Mn4FeAl2O (P-3m1)

This crystal was derived from Ti4FeAl2O (P-3m1; itself a constructed crystal) by replacing Ti by Mn.

We optimised the atoms and lattice with plane-wave PBEsol in VASP, keeping the symmetry. For comparison we relaxed it with the machine-learned potential SevenNet-l3i5 and r2SCAN (VASP).

Computing times, on virtual CPUs of a shared Intel Xeon server
Method | k-points | One run
PBEsol (VASP) | 15×15×3 | not given
r2SCAN (VASP) | 15×15×3 | not given
SevenNet-l3i5 | n/a | under 1 s on 1 CPU
PBEsol+DMFT (w2dynamics) | 18×18×4 | 16 min on 8 CPUs
One run is the wall time to compute the 8-atom cell from scratch, at fixed geometry with those k-points, plus any analysis of its bands, orbitals and charges, which differs between methods. DMFT's k-points and times are for primitive cells, which can have fewer atoms, and one run covers its bands and all the iterations of its loop.

The formation energy's elemental references include antiferromagnetic fcc Mn. Bulk Mn4FeAl2O was computed with parallel spins. At its relaxed geometry under PBEsol, one antiparallel start ends about 15 meV per magnetic atom higher, and no other order was tried.

The crystal is trigonal (P-3m1). Its primitive cell in JSON:
{"lattice_angstrom": [[2.6306, 0.0, 0.0], [-1.3153, 2.2782, 0.0], [0.0, 0.0, 14.6962]], "species": ["O", "Al", "Al", "Mn", "Mn", "Mn", "Mn", "Fe"], "fractional": [[0.0, 0.0, 0.5], [0.3333, 0.6667, 0.7348], [0.6667, 0.3333, 0.2652], [0.3333, 0.6667, 0.1276], [0.6667, 0.3333, 0.8724], [0.3333, 0.6667, 0.4062], [0.6667, 0.3333, 0.5938], [0.0, 0.0, 0.0]]}

Formation energy (eV/atom): PBEsol gives −0.276
Spin moment per atom (μB): PBEsol gives 0.97, r2SCAN gives 2.24
Volume per atom (Å³): PBEsol gives 11.01, SevenNet-l3i5 gives 13.20
Bulk modulus (GPa): SevenNet-l3i5 gives 156

It has no band gap in PBEsol, and the states at the Fermi level are mainly Mn d. In GPAW, PBEsol gives a spin moment per atom of 0.89 μB. The hybrid HSE06 in the program VASP has no result, as it failed a test of convergence. Dynamical mean-field theory (PBEsol+DMFT in w2dynamics; U = 7.2 eV and J = 0.82 eV on Fe d; U = 6.8 eV and J = 0.76 eV on Mn d; a static U of 8 eV on O p) describes the paramagnet at 600 K. Such results depend on U and J, and some true Mott insulators stay metals. The paramagnet is a bad metal, in which d electrons of Mn scatter too strongly to form quasiparticles, so it has no mass enhancement. It has unscreened d moments of up to 3.1 μB.

At 0 K, SevenNet-l3i5 finds it unstable, with imaginary vibration in a supercell of 32 atoms (down to 137i cm⁻¹).